Relaxed structures from a DFT study of a free-standing 0.63 nm thick (110) film of RhAl (Pm-3m); 3 atomic layers, with 8 Cl atoms/nm² adsorbed in an ordered layer on the top face

They can include metastable forms, forms that only their symmetry keeps from distorting, and reference structures, such as a clean host or a free molecule. Many lattices were held, and may come from another functional.

A film (3 Al, 1 Cl and 3 Rh atoms), relaxed in PBEsol:
7
Lattice="2.9774 0 0 0 4.2107 0 0 0 19.2" pbc="T T F"
Al 1.286 1.93 7.494
Rh 2.774 4.02 7.567
Rh 2.772 1.959 9.637
Al 1.283 4.07 9.571
Rh 2.767 4.209 11.56
Al 1.277 2.049 11.85
Cl 2.762 2.865 13.614

A film (3 Al, 1 Cl and 3 Rh atoms), relaxed in r2SCAN:
7
Lattice="2.9774 0 0 0 4.2107 0 0 0 19.2" pbc="T T F"
Rh 0.111 0.101 7.507
Al 1.6 2.191 7.471
Al 1.6 0.052 9.523
Rh 0.111 2.16 9.594
Rh 0.111 4.121 11.515
Al 1.6 2.066 11.833
Cl 0.111 1.288 13.602
